Relaxed point defects in LiCs2Ge3As (P213)

Each is one defect in a periodic cell, named by the atoms that it adds and removes. Nearby atoms may have rearranged, and its site needn't be the most stable one. Unless it was free, the lattice is the bulk crystal's, which may come from another functional.

Cs in place of one As atom (As7Cs17Ge24Li8, charge +2), relaxed in r2SCAN:
56
Lattice="9.5884 9.5884 0 9.5884 0 -9.5884 0 9.5884 -9.5884" pbc="T T T"
Ge 18.021 18.008 -18.636
Ge 13.307 13.419 -18.409
Ge 15.112 15.235 -18.217
Cs 10.878 10.98 -17.775
Li 16.76 16.662 -16.775
Li 12.839 12.808 -15.953
Ge 13.422 10.35 -15.429
Ge 10.415 13.393 -15.266
Ge 15.335 18.325 -15.326
As 18.3 15.268 -15.211
Cs 9.539 9.528 -14.154
Cs 14.623 14.656 -14.121
Ge 15.249 10.515 -13.625
As 13.518 8.736 -13.541
Ge 5.719 10.518 -13.547
Ge 8.681 13.473 -13.463
Ge 10.474 15.211 -13.458
As 13.566 18.331 -13.534
Ge 10.493 5.647 -13.445
Ge 18.297 13.48 -13.432
Li 11.997 7.245 -12.059
Li 12.041 16.803 -12.105
Li 7.108 12.028 -11.952
Li 16.657 12.028 -12
Cs 7.22 7.222 -11.885
Cs 12.032 11.972 -11.915
Ge 18.038 10.17 -10.728
Ge 10.193 18.05 -10.717
Ge 13.408 5.714 -10.472
Ge 10.468 8.69 -10.49
Ge 8.67 10.489 -10.507
Ge 13.424 15.319 -10.465
As 5.617 13.498 -10.422
As 15.218 13.529 -10.448
Cs 9.532 5.017 -9.609
Cs 4.976 9.555 -9.631
Cs 14.29 9.556 -9.597
Cs 9.539 14.292 -9.59
Ge 5.623 5.724 -8.689
Ge 8.671 8.708 -8.713
As 10.434 10.457 -8.728
Ge 13.431 13.528 -8.696
Cs 7.001 2.504 -7.154
Li 7.226 7.119 -7.196
Li 11.923 11.959 -7.234
Cs 2.376 7.006 -7.085
Cs 11.972 7.212 -7.075
Cs 7.212 12.039 -7.142
As 8.736 5.665 -5.671
Ge 5.713 8.678 -5.744
Ge 13.504 10.485 -5.747
Ge 10.457 13.451 -5.654
Cs 9.548 9.553 -4.868
Cs 4.72 4.75 -4.818
Cs 2.448 2.361 -2.562
Cs 6.93 6.935 -2.592

Cs in place of one As atom (As7Cs17Ge24Li8, charge -2), relaxed in r2SCAN:
56
Lattice="9.5884 9.5884 0 9.5884 0 -9.5884 0 9.5884 -9.5884" pbc="T T T"
Ge 13.423 13.438 -18.289
Ge 18.243 18.285 -18.321
Ge 15.246 15.347 -18.217
Cs 11.002 11.096 -18.102
Li 16.88 16.774 -16.893
Li 12.773 12.618 -15.899
Ge 13.15 10.105 -15.492
Ge 10.313 13.19 -15.364
Ge 15.307 18.279 -15.332
As 18.294 15.239 -15.244
Cs 9.507 9.481 -14.392
Cs 14.595 14.63 -14.219
Ge 15.088 10.72 -13.827
Ge 5.7 10.495 -13.559
Ge 10.633 15.093 -13.578
Ge 10.493 5.635 -13.47
As 13.62 8.743 -13.451
As 13.529 18.315 -13.523
Ge 8.727 13.487 -13.427
Ge 18.277 13.473 -13.409
Li 12.035 7.217 -12.052
Li 16.714 11.871 -11.996
Li 7.107 12.042 -11.962
Li 11.872 16.836 -12.047
Cs 7.216 7.215 -11.927
Cs 11.98 11.912 -11.917
Ge 18.099 10.315 -10.678
Ge 10.344 18.129 -10.634
Ge 10.447 8.647 -10.505
Ge 8.647 10.449 -10.518
As 15.221 13.486 -10.497
Ge 13.419 15.305 -10.529
Ge 13.446 5.722 -10.405
As 5.682 13.567 -10.405
Cs 4.772 9.522 -9.655
Cs 14.543 9.507 -9.663
Cs 9.487 14.546 -9.68
Cs 9.495 4.791 -9.649
As 10.43 10.433 -8.752
Ge 5.635 5.706 -8.75
Ge 8.662 8.671 -8.712
Ge 13.44 13.521 -8.736
Cs 7.116 2.334 -7.274
Cs 2.229 7.019 -7.253
Li 11.923 11.954 -7.259
Li 7.222 7.101 -7.165
Cs 7.234 12.034 -7.221
Cs 11.963 7.186 -7.132
Ge 5.679 8.732 -5.763
As 8.783 5.611 -5.684
Ge 13.489 10.463 -5.748
Ge 10.448 13.41 -5.633
Cs 4.843 4.852 -4.747
Cs 9.477 9.492 -4.61
Cs 2.41 2.312 -2.453
Cs 7.163 7.142 -2.39

Cs in place of one As atom (As7Cs17Ge24Li8, charge +1, atomic moments summing to 0.4 μB), relaxed in r2SCAN:
56
Lattice="9.5884 9.5884 0 9.5884 0 -9.5884 0 9.5884 -9.5884" pbc="T T T"
Ge 18.101 18.134 -18.46
Ge 15.33 15.437 -18.359
Cs 11.106 11.221 -18.227
Ge 13.56 13.655 -18.043
Li 16.842 16.732 -16.7
Li 12.814 12.606 -15.738
Ge 13.161 10.058 -15.564
Ge 10.288 13.209 -15.384
Ge 15.285 18.306 -15.282
As 18.294 15.23 -15.171
Cs 9.522 9.502 -14.284
Cs 14.616 14.704 -14.165
Ge 14.978 10.763 -13.876
Ge 10.617 15.046 -13.606
As 13.556 8.75 -13.495
Ge 5.697 10.518 -13.525
Ge 8.682 13.465 -13.474
As 13.51 18.354 -13.489
Ge 10.508 5.628 -13.428
Ge 18.308 13.454 -13.377
Li 11.926 16.78 -12.072
Li 12.022 7.225 -12.03
Li 16.618 11.928 -12.046
Cs 7.232 7.221 -11.9
Cs 11.969 11.947 -11.884
Li 7.094 12.049 -11.939
Ge 17.984 10.259 -10.579
Ge 10.455 8.679 -10.495
Ge 8.655 10.474 -10.513
As 15.212 13.501 -10.478
Ge 13.421 15.299 -10.495
Ge 10.254 18.044 -10.544
Ge 13.399 5.675 -10.394
As 5.617 13.48 -10.34
Cs 9.459 4.989 -9.593
Cs 4.945 9.475 -9.628
Cs 14.328 9.564 -9.613
Cs 9.519 14.348 -9.65
Ge 5.621 5.697 -8.713
Ge 8.66 8.694 -8.714
As 10.418 10.446 -8.727
Ge 13.43 13.507 -8.724
Cs 7.003 2.406 -7.204
Cs 2.258 6.925 -7.191
Li 7.214 7.121 -7.17
Li 11.914 11.957 -7.238
Cs 7.257 12.059 -7.171
Cs 11.966 7.231 -7.088
As 8.772 5.624 -5.703
Ge 5.696 8.733 -5.743
Ge 13.486 10.49 -5.727
Ge 10.453 13.421 -5.623
Cs 4.79 4.831 -4.853
Cs 9.507 9.544 -4.721
Cs 2.513 2.423 -2.575
Cs 7.059 7.038 -2.555

Cs in place of one As atom (As7Cs17Ge24Li8, charge -1, atomic moments summing to 0.3 μB), loosely relaxed in r2SCAN:
56
Lattice="9.5884 9.5884 0 9.5884 0 -9.5884 0 9.5884 -9.5884" pbc="T T T"
Ge 13.425 13.463 -18.275
Ge 18.297 18.289 -18.26
Ge 15.242 15.337 -18.237
Cs 11.046 11.129 -18.13
Li 16.867 16.752 -16.864
Li 12.823 12.62 -15.843
Ge 13.13 10.069 -15.503
Ge 10.312 13.215 -15.364
Ge 15.3 18.282 -15.332
As 18.287 15.23 -15.236
Cs 9.492 9.456 -14.383
Cs 14.625 14.669 -14.198
Ge 15.043 10.749 -13.871
Ge 5.703 10.491 -13.557
Ge 10.639 15.071 -13.598
Ge 10.491 5.637 -13.473
As 13.526 18.319 -13.522
As 13.62 8.747 -13.446
Ge 8.713 13.486 -13.44
Ge 18.282 13.471 -13.402
Li 12.027 7.222 -12.056
Li 11.895 16.824 -12.055
Li 16.689 11.874 -12.026
Li 7.104 12.036 -11.963
Cs 7.229 7.215 -11.916
Cs 11.981 11.912 -11.899
Ge 18.095 10.284 -10.696
Ge 10.238 18.105 -10.643
Ge 10.451 8.656 -10.506
Ge 8.652 10.457 -10.524
As 15.228 13.488 -10.501
Ge 13.428 15.298 -10.523
Ge 13.438 5.724 -10.413
As 5.662 13.546 -10.408
Cs 9.494 4.841 -9.664
Cs 14.549 9.508 -9.653
Cs 9.49 14.495 -9.663
Cs 4.846 9.507 -9.646
Ge 5.636 5.695 -8.742
Ge 8.659 8.674 -8.718
As 10.418 10.431 -8.741
Ge 13.447 13.509 -8.739
Li 11.922 11.952 -7.255
Cs 7.09 2.35 -7.248
Cs 2.244 6.967 -7.224
Li 7.218 7.106 -7.17
Cs 7.235 12.052 -7.211
Cs 11.972 7.19 -7.123
Ge 5.679 8.728 -5.76
As 8.776 5.625 -5.683
Ge 13.488 10.469 -5.746
Ge 10.442 13.406 -5.635
Cs 4.826 4.84 -4.783
Cs 9.48 9.537 -4.663
Cs 2.447 2.362 -2.493
Cs 7.128 7.128 -2.392

Li in place of one Ge atom (As8Cs16Ge23Li9, charge +1), relaxed in r2SCAN:
56
Lattice="9.5884 9.5884 0 9.5884 0 -9.5884 0 9.5884 -9.5884" pbc="T T T"
Ge 18.152 18.486 -18.302
Ge 13.427 13.508 -18.198
Ge 15.217 15.283 -18.236
Li 11.808 11.79 -16.936
Li 16.837 16.749 -16.755
Ge 13.464 10.56 -15.294
Ge 15.264 18.294 -15.288
As 18.327 15.238 -15.247
Ge 10.672 13.727 -15.039
Cs 14.586 14.234 -14.506
Cs 9.61 9.604 -14.353
Ge 5.756 10.535 -13.564
Ge 10.491 5.643 -13.451
As 13.486 8.779 -13.525
Ge 15.264 10.523 -13.507
Ge 18.315 13.447 -13.478
As 13.476 18.48 -13.487
Ge 8.723 13.529 -13.431
Ge 10.262 15.474 -13.15
Li 12.592 16.307 -12.64
Cs 7.172 7.167 -11.979
Li 12.028 7.232 -12.035
Cs 12.032 11.988 -11.886
Li 16.738 12.026 -11.927
Li 7.121 12.075 -11.935
Li 10.537 17.849 -10.868
Ge 18.259 10.309 -10.566
Ge 10.453 8.664 -10.523
Ge 8.661 10.462 -10.539
As 15.195 13.6 -10.466
Ge 13.393 5.717 -10.393
As 5.588 13.507 -10.416
Ge 13.406 15.416 -10.39
Cs 9.585 4.803 -9.586
Cs 4.859 9.612 -9.578
Cs 14.379 9.618 -9.575
Cs 9.5 14.245 -9.478
As 1.222 9.941 -9.048
As 10.44 10.44 -8.756
Ge 5.651 5.757 -8.672
Ge 8.667 8.683 -8.742
Ge 13.447 13.569 -8.677
Li 11.93 11.962 -7.271
Cs 7.227 11.926 -7.197
Cs 7.18 2.607 -7.098
Li 7.218 7.197 -7.132
Cs 11.975 7.272 -7.118
Cs 2.433 7.162 -6.987
Ge 13.537 10.558 -5.766
Ge 5.666 8.76 -5.718
Ge 10.524 13.45 -5.653
As 8.751 5.789 -5.558
Cs 9.545 9.64 -4.859
Cs 4.744 4.805 -4.76
Cs 2.483 2.456 -2.354
Cs 6.889 7.118 -2.427

Li in place of one Ge atom (As8Cs16Ge23Li9, charge +3), relaxed in r2SCAN:
56
Lattice="9.5884 9.5884 0 9.5884 0 -9.5884 0 9.5884 -9.5884" pbc="T T T"
Ge 13.444 13.541 -18.267
Ge 15.24 15.352 -18.256
Ge 17.803 18.466 -18.24
Li 16.702 16.695 -16.571
Li 12.229 12.22 -16.461
Ge 13.652 10.521 -15.179
As 18.386 15.316 -15.234
Ge 15.119 18.228 -15.152
Ge 10.752 13.709 -14.996
Cs 14.815 14.163 -14.598
Cs 9.565 9.633 -14.21
Ge 18.362 13.533 -13.462
Ge 10.534 5.726 -13.429
As 13.594 8.765 -13.424
Ge 15.467 10.412 -13.378
Ge 5.649 10.48 -13.446
Ge 8.776 13.495 -13.449
As 13.348 18.429 -13.327
Ge 10.308 15.443 -13.159
Li 12.853 15.869 -13.097
Li 12.026 7.281 -12.006
Li 16.59 12.33 -12.024
Cs 7.175 7.2 -11.935
Cs 12.001 11.97 -11.859
Li 7.14 12.062 -11.93
Li 11.594 17.301 -11.54
Ge 10.437 8.681 -10.508
Ge 8.655 10.483 -10.509
As 15.049 13.726 -10.526
Ge 13.434 5.748 -10.43
Ge 17.787 10.629 -10.439
As 5.657 13.551 -10.407
Ge 13.263 15.509 -10.389
As 10.03 18.706 -10.155
Cs 9.552 4.94 -9.536
Cs 14.121 9.648 -9.515
Cs 4.923 9.686 -9.491
Cs 9.52 14.369 -9.457
Ge 5.555 5.845 -8.703
Ge 8.658 8.692 -8.728
As 10.432 10.447 -8.733
Ge 13.349 13.645 -8.691
Cs 7.368 11.937 -7.186
Li 11.902 11.977 -7.239
Li 7.252 7.154 -7.149
Cs 11.929 7.278 -7.145
Cs 6.976 2.639 -7.024
Cs 2.404 7.277 -6.987
As 8.841 5.741 -5.605
Ge 5.802 8.685 -5.605
Ge 13.416 10.504 -5.633
Ge 10.57 13.522 -5.631
Cs 9.588 9.634 -4.79
Cs 4.728 4.837 -4.706
Cs 7.027 7.036 -2.43
Cs 2.402 2.491 -2.344

Li in place of one Ge atom (As8Cs16Ge23Li9, charge -1), relaxed in r2SCAN:
56
Lattice="9.5884 9.5884 0 9.5884 0 -9.5884 0 9.5884 -9.5884" pbc="T T T"
As 10.62 10.351 -18.531
Ge 18.399 18.139 -18.503
Ge 13.443 13.559 -18.184
Ge 15.221 15.343 -18.206
Li 11.774 11.915 -16.881
Li 16.888 16.873 -16.808
Ge 13.462 10.566 -15.312
As 18.284 15.265 -15.247
Ge 15.196 18.225 -15.209
Ge 10.602 13.571 -15.132
Cs 9.589 9.576 -14.426
Cs 14.541 14.26 -14.431
Ge 10.463 5.671 -13.461
As 13.495 8.776 -13.543
Ge 5.708 10.513 -13.523
Ge 15.267 10.533 -13.524
Ge 8.695 13.454 -13.478
Ge 18.291 13.461 -13.48
As 13.379 18.508 -13.376
Ge 10.313 15.352 -13.3
Li 12.475 16.361 -12.503
Li 12.03 7.231 -12.046
Cs 7.142 7.14 -11.929
Cs 12.03 11.975 -11.878
Li 16.795 11.963 -11.877
Li 7.092 12.068 -11.925
Li 10.645 18.134 -10.717
Ge 18.335 10.366 -10.633
Ge 10.444 8.659 -10.519
Ge 8.651 10.462 -10.54
As 15.254 13.531 -10.452
Ge 13.418 5.758 -10.392
As 5.616 13.562 -10.393
Ge 13.37 15.364 -10.393
Cs 9.543 4.678 -9.55
Cs 4.772 9.641 -9.546
Cs 14.504 9.646 -9.538
Cs 9.541 14.357 -9.523
As 10.426 10.444 -8.755
Ge 5.644 5.716 -8.687
Ge 8.655 8.683 -8.74
Ge 13.476 13.512 -8.689
Cs 7.411 2.257 -7.289
Li 11.924 11.964 -7.252
Li 7.201 7.171 -7.158
Cs 7.234 11.988 -7.204
Cs 2.338 7.241 -7.093
Cs 11.934 7.228 -7.094
Ge 5.669 8.763 -5.737
Ge 13.497 10.523 -5.718
Ge 10.498 13.488 -5.667
As 8.718 5.671 -5.645
Cs 4.829 4.784 -4.827
Cs 9.538 9.624 -4.815
Cs 2.404 2.504 -2.304
Cs 7.077 7.206 -2.328

Li in place of one Ge atom (As8Cs16Ge23Li9, charge -3), relaxed in r2SCAN:
56
Lattice="9.5884 9.5884 0 9.5884 0 -9.5884 0 9.5884 -9.5884" pbc="T T T"
As 10.456 10.44 -18.279
Ge 15.249 15.324 -18.283
Ge 18.203 18.337 -18.336
Ge 13.478 13.537 -18.248
Li 11.876 11.918 -16.879
Li 16.932 16.782 -16.849
Ge 15.31 18.269 -15.366
Ge 13.524 10.568 -15.234
Ge 10.552 13.521 -15.242
As 18.302 15.216 -15.188
Cs 9.577 9.605 -14.618
Cs 14.352 14.449 -13.95
Ge 5.735 10.506 -13.608
As 13.504 18.399 -13.551
As 13.58 8.759 -13.486
Ge 15.351 10.529 -13.451
Ge 8.742 13.513 -13.478
Ge 10.461 15.346 -13.489
Ge 10.48 5.574 -13.396
Ge 18.302 13.368 -13.411
Li 11.703 17.18 -12.195
Li 12.011 7.232 -12.061
Cs 7.177 7.186 -11.983
Li 7.163 12.017 -11.999
Cs 12.002 11.965 -11.915
Li 17.009 11.732 -11.675
Ge 13.443 5.721 -10.468
Ge 10.447 8.649 -10.496
Ge 8.661 10.454 -10.496
As 5.65 13.524 -10.458
As 15.431 13.348 -10.406
Ge 12.897 15.83 -10.397
Li 10.926 17.79 -9.763
Cs 9.491 4.604 -9.567
Cs 14.515 9.718 -9.584
Cs 9.587 14.358 -9.555
Cs 4.746 9.6 -9.544
Ge 5.479 5.874 -9.058
Ge 13.341 13.708 -9.012
Ge 8.665 8.668 -8.701
As 10.457 10.435 -8.726
Cs 7.248 2.417 -7.27
Li 7.05 7.063 -7.271
Li 12.048 12.12 -7.335
Cs 12.002 7.18 -7.111
Cs 7.144 12.1 -7.111
Cs 2.469 7.103 -6.845
Ge 13.554 10.53 -5.82
As 8.664 5.631 -5.729
Ge 5.74 8.766 -5.695
Ge 10.495 13.415 -5.628
Cs 9.563 9.626 -4.905
Cs 4.867 4.751 -4.809
Cs 2.472 2.348 -2.311
Cs 7.236 7.182 -2.317
Ge 9.326 9.896 -1.304

Li in place of one Ge atom (As8Cs16Ge23Li9, charge +2, atomic moments summing to 0.4 μB), relaxed in r2SCAN:
56
Lattice="9.5884 9.5884 0 9.5884 0 -9.5884 0 9.5884 -9.5884" pbc="T T T"
Ge 13.45 13.551 -18.264
Ge 15.242 15.34 -18.243
Ge 18.062 18.566 -18.108
Li 12.029 12.094 -16.646
Li 16.759 16.748 -16.627
Ge 13.531 10.487 -15.291
As 18.337 15.257 -15.223
Ge 15.092 18.195 -15.147
Ge 10.691 13.696 -15.041
Cs 14.76 14.099 -14.613
Cs 9.558 9.603 -14.243
As 13.541 8.77 -13.477
Ge 15.323 10.506 -13.495
Ge 8.742 13.501 -13.452
Ge 10.5 5.687 -13.433
Ge 5.625 10.455 -13.448
Ge 18.342 13.483 -13.442
As 13.299 18.438 -13.337
Ge 10.291 15.437 -13.186
Li 12.828 15.899 -13.083
Li 12.014 7.273 -12.024
Cs 7.16 7.188 -11.948
Cs 11.994 11.963 -11.897
Li 7.115 12.054 -11.934
Li 16.687 12.131 -11.935
Li 11.48 17.327 -11.503
Ge 10.443 8.682 -10.513
Ge 8.657 10.48 -10.518
As 15.079 13.684 -10.547
Ge 13.438 5.78 -10.422
As 5.641 13.573 -10.436
Ge 13.285 15.479 -10.448
Ge 18.096 10.677 -10.189
As 0.944 9.32 -9.775
Cs 9.544 4.934 -9.563
Cs 14.261 9.65 -9.544
Cs 4.856 9.677 -9.526
Cs 9.503 14.376 -9.474
Ge 5.56 5.83 -8.747
Ge 8.667 8.694 -8.729
As 10.442 10.451 -8.746
Ge 13.356 13.633 -8.731
Li 7.216 7.172 -7.161
Cs 11.92 7.269 -7.151
Cs 7.339 11.898 -7.221
Li 11.911 11.981 -7.249
Cs 6.937 2.676 -6.974
Cs 2.402 7.206 -6.988
Ge 5.731 8.704 -5.667
As 8.783 5.752 -5.598
Ge 13.408 10.495 -5.649
Ge 10.542 13.483 -5.627
Cs 4.722 4.894 -4.668
Cs 9.548 9.651 -4.748
Cs 2.429 2.516 -2.324
Cs 7.053 7.207 -2.348

Li in place of one Ge atom (As8Cs16Ge23Li9, charge -2, atomic moments summing to 0.3 μB), relaxed in r2SCAN:
56
Lattice="9.5884 9.5884 0 9.5884 0 -9.5884 0 9.5884 -9.5884" pbc="T T T"
As 10.535 10.366 -18.379
Ge 18.354 18.162 -18.413
Ge 13.449 13.549 -18.22
Ge 15.23 15.328 -18.233
Li 11.816 11.908 -16.897
Li 16.869 16.849 -16.806
Ge 13.496 10.57 -15.292
Ge 10.541 13.484 -15.258
Ge 15.272 18.273 -15.302
As 18.278 15.245 -15.231
Cs 9.564 9.595 -14.53
Cs 14.424 14.361 -14.329
Ge 5.737 10.511 -13.566
As 13.521 8.772 -13.529
Ge 15.299 10.528 -13.497
Ge 8.703 13.414 -13.533
Ge 18.28 13.445 -13.456
Ge 10.46 5.649 -13.443
Ge 10.425 15.23 -13.396
As 13.424 18.484 -13.424
Li 12.206 16.626 -12.329
Li 12.023 7.234 -12.062
Cs 7.11 7.166 -11.967
Li 7.11 12.051 -11.961
Cs 12.027 11.985 -11.9
Li 16.801 11.952 -11.807
Ge 18.378 10.324 -10.623
Ge 10.447 8.66 -10.521
Ge 8.653 10.463 -10.531
As 15.247 13.526 -10.454
Li 10.702 18.144 -10.523
Ge 13.431 5.752 -10.428
As 5.627 13.55 -10.424
Ge 13.311 15.44 -10.44
Cs 4.731 9.61 -9.567
Cs 9.518 4.677 -9.543
Cs 14.535 9.646 -9.542
Cs 9.58 14.386 -9.549
Ge 5.602 5.766 -8.75
As 10.438 10.442 -8.751
Ge 8.663 8.68 -8.733
Ge 13.428 13.573 -8.741
Cs 7.369 2.279 -7.338
Li 11.958 11.99 -7.255
Li 7.185 7.144 -7.171
Cs 7.22 12.01 -7.164
Cs 2.35 7.223 -7.072
Cs 11.969 7.216 -7.076
As 8.725 5.664 -5.661
Ge 5.699 8.76 -5.716
Ge 13.521 10.519 -5.747
Ge 10.49 13.462 -5.644
Cs 4.841 4.75 -4.836
Cs 9.604 9.582 -4.755
Cs 2.374 2.408 -2.269
Cs 7.202 7.188 -2.327

Li in place of one As atom (As7Cs16Ge24Li9, charge +2), relaxed in r2SCAN:
56
Lattice="9.5884 9.5884 0 9.5884 0 -9.5884 0 9.5884 -9.5884" pbc="T T T"
Ge 13.207 13.346 -18.422
Ge 18.296 18.312 -18.342
Ge 15.05 15.138 -18.137
Li 11.347 11.368 -17.404
Li 16.778 16.693 -16.751
Li 12.851 12.894 -15.846
Ge 13.269 10.318 -15.622
Ge 10.281 13.143 -15.475
As 18.318 15.228 -15.257
Ge 15.289 18.309 -15.332
Cs 9.519 9.48 -14.28
Cs 14.673 14.671 -14.116
Ge 15.053 10.707 -13.796
Ge 10.701 15 -13.732
As 13.428 8.826 -13.621
Ge 5.69 10.503 -13.555
As 13.516 18.328 -13.553
Ge 10.506 5.628 -13.483
Ge 8.741 13.435 -13.521
Ge 18.313 13.455 -13.474
Li 12 7.242 -12.083
Li 12.03 16.756 -12.117
Li 7.122 12.019 -11.975
Li 16.665 12.053 -12.038
Cs 7.228 7.219 -11.912
Cs 11.968 11.933 -11.905
Ge 13.396 5.68 -10.456
Ge 10.459 8.662 -10.506
Ge 8.665 10.465 -10.532
Ge 18.316 10.458 -10.461
As 15.212 13.507 -10.472
Ge 13.432 15.299 -10.487
Ge 10.438 18.31 -10.464
As 5.58 13.446 -10.393
Cs 4.884 9.521 -9.677
Cs 9.495 4.896 -9.636
Cs 14.322 9.581 -9.617
Cs 9.558 14.318 -9.595
As 10.432 10.446 -8.752
Ge 5.631 5.699 -8.708
Ge 8.664 8.694 -8.73
Ge 13.434 13.512 -8.711
Li 11.926 11.943 -7.27
Cs 7.002 2.427 -7.202
Li 7.214 7.13 -7.2
Cs 11.956 7.249 -7.172
Cs 7.238 11.997 -7.21
Cs 2.371 7.007 -7.133
As 8.795 5.586 -5.767
Ge 5.649 8.755 -5.794
Ge 13.482 10.496 -5.753
Ge 10.493 13.426 -5.68
Cs 9.561 9.565 -4.851
Cs 4.762 4.764 -4.817
Cs 2.44 2.365 -2.539
Cs 7.027 7.04 -2.532

Li in place of one As atom (As7Cs16Ge24Li9, charge -2), relaxed in r2SCAN:
56
Lattice="9.5884 9.5884 0 9.5884 0 -9.5884 0 9.5884 -9.5884" pbc="T T T"
Ge 13.267 13.417 -18.417
Li 10.667 10.689 -18.336
Ge 15.115 15.185 -18.186
Ge 18.454 18.509 -18.074
Li 16.865 16.783 -16.963
Li 12.217 12.204 -16.474
Ge 13.485 10.391 -15.392
Ge 15.295 18.235 -15.368
Ge 10.377 13.357 -15.284
As 18.26 15.236 -15.289
Cs 9.56 9.543 -14.388
Cs 14.419 14.396 -14.317
Ge 5.716 10.435 -13.58
As 13.513 18.286 -13.569
Ge 10.447 5.646 -13.504
As 13.562 8.727 -13.519
Ge 15.29 10.528 -13.547
Ge 18.269 13.444 -13.498
Ge 10.547 15.199 -13.503
Ge 8.696 13.502 -13.415
Li 11.996 7.227 -12.092
Cs 7.167 7.156 -12.003
Li 7.105 12.003 -11.975
Li 11.861 16.884 -12.013
Cs 12.009 11.92 -11.938
Li 16.801 11.886 -11.907
Ge 13.427 5.727 -10.484
Ge 10.453 8.644 -10.518
Ge 8.654 10.446 -10.531
Ge 18.337 10.522 -10.48
As 5.589 13.484 -10.455
As 15.232 13.507 -10.493
Ge 13.417 15.312 -10.525
Ge 10.595 18.383 -10.437
Cs 9.468 4.768 -9.646
Cs 4.776 9.498 -9.648
Cs 14.581 9.598 -9.618
Cs 9.617 14.572 -9.583
As 10.449 10.44 -8.771
Ge 5.629 5.72 -8.749
Ge 8.672 8.673 -8.731
Ge 13.446 13.526 -8.729
Li 11.939 11.945 -7.264
Cs 7.198 2.388 -7.185
Li 7.222 7.116 -7.197
Cs 7.218 11.971 -7.182
Cs 2.345 7.211 -7.138
Cs 11.921 7.192 -7.116
Ge 13.515 10.463 -5.773
Ge 5.766 8.697 -5.692
Ge 10.467 13.455 -5.699
As 8.715 5.659 -5.639
Cs 4.83 4.841 -4.767
Cs 9.532 9.523 -4.565
Cs 2.406 2.324 -2.447
Cs 7.321 7.268 -2.164

Li in place of one As atom (As7Cs16Ge24Li9, charge +1, atomic moments summing to 0.3 μB), relaxed in r2SCAN:
56
Lattice="9.5884 9.5884 0 9.5884 0 -9.5884 0 9.5884 -9.5884" pbc="T T T"
Ge 13.229 13.352 -18.467
Ge 18.299 18.333 -18.373
Ge 15.057 15.146 -18.14
Li 11.033 11.02 -17.884
Li 16.802 16.733 -16.809
Li 12.719 12.725 -16.028
Ge 13.269 10.263 -15.613
Ge 10.264 13.152 -15.472
As 18.295 15.23 -15.258
Ge 15.279 18.298 -15.333
Cs 9.515 9.483 -14.322
Cs 14.609 14.621 -14.154
Ge 15.057 10.703 -13.787
Ge 10.692 15.012 -13.712
As 13.469 8.793 -13.595
Ge 5.682 10.493 -13.551
As 13.506 18.317 -13.551
Ge 10.485 5.632 -13.48
Ge 8.732 13.451 -13.501
Ge 18.292 13.459 -13.465
Li 12.003 7.239 -12.088
Li 7.124 12.021 -11.982
Li 16.707 11.974 -11.977
Li 11.952 16.81 -12.041
Cs 7.231 7.219 -11.92
Cs 11.973 11.927 -11.915
Ge 13.423 5.711 -10.473
Ge 10.463 8.665 -10.511
Ge 8.668 10.466 -10.527
As 15.21 13.51 -10.476
Ge 13.426 15.312 -10.493
As 5.61 13.488 -10.424
Ge 18.371 10.635 -10.307
Ge 10.635 18.395 -10.263
Cs 4.891 9.524 -9.669
Cs 9.5 4.882 -9.626
Cs 14.384 9.58 -9.622
Cs 9.558 14.385 -9.603
As 10.446 10.451 -8.757
Ge 5.626 5.703 -8.712
Ge 8.681 8.697 -8.72
Ge 13.428 13.52 -8.719
Li 11.926 11.955 -7.26
Cs 6.997 2.433 -7.177
Li 7.223 7.128 -7.19
Cs 11.946 7.24 -7.176
Cs 7.237 11.99 -7.222
Cs 2.375 6.998 -7.121
Ge 5.681 8.74 -5.769
As 8.78 5.6 -5.739
Ge 13.477 10.49 -5.748
Ge 10.472 13.431 -5.672
Cs 4.8 4.805 -4.761
Cs 9.564 9.563 -4.738
Cs 2.438 2.376 -2.525
Cs 7.163 7.167 -2.449

Li in place of one As atom (As7Cs16Ge24Li9, charge -1, atomic moments summing to 0.4 μB), relaxed in r2SCAN:
56
Lattice="9.5884 9.5884 0 9.5884 0 -9.5884 0 9.5884 -9.5884" pbc="T T T"
Ge 13.281 13.421 -18.497
Ge 18.367 18.377 -18.253
Li 10.673 10.729 -18.195
Ge 15.104 15.189 -18.187
Li 16.851 16.766 -16.898
Li 12.434 12.421 -16.358
Ge 13.425 10.335 -15.446
Ge 10.345 13.288 -15.317
As 18.261 15.229 -15.278
Ge 15.29 18.25 -15.35
Cs 9.541 9.512 -14.393
Cs 14.483 14.474 -14.238
Ge 5.692 10.45 -13.568
Ge 15.241 10.56 -13.619
As 13.507 18.281 -13.563
Ge 10.449 5.63 -13.499
As 13.55 8.73 -13.532
Ge 18.262 13.44 -13.492
Ge 10.573 15.145 -13.546
Ge 8.695 13.481 -13.43
Li 11.986 7.229 -12.108
Cs 7.182 7.171 -11.962
Li 7.104 11.991 -11.983
Li 11.871 16.863 -12.004
Cs 12.011 11.922 -11.942
Li 16.767 11.88 -11.925
Ge 13.456 5.756 -10.514
Ge 10.459 8.649 -10.524
Ge 8.656 10.448 -10.541
As 5.636 13.522 -10.474
As 15.23 13.501 -10.489
Ge 13.421 15.309 -10.509
Ge 18.363 10.633 -10.365
Ge 10.65 18.38 -10.33
Cs 9.49 4.803 -9.645
Cs 4.801 9.513 -9.644
Cs 14.512 9.595 -9.618
Cs 9.595 14.491 -9.595
As 10.443 10.441 -8.775
Ge 5.63 5.703 -8.732
Ge 8.677 8.679 -8.733
Ge 13.444 13.515 -8.727
Li 11.931 11.941 -7.265
Cs 7.116 2.42 -7.186
Li 7.232 7.109 -7.195
Cs 7.209 11.977 -7.191
Cs 2.369 7.11 -7.13
Cs 11.923 7.192 -7.126
Ge 13.494 10.461 -5.763
As 8.73 5.631 -5.665
Ge 5.744 8.687 -5.718
Ge 10.458 13.439 -5.694
Cs 4.822 4.822 -4.762
Cs 9.552 9.555 -4.577
Cs 2.404 2.337 -2.457
Cs 7.304 7.279 -2.253
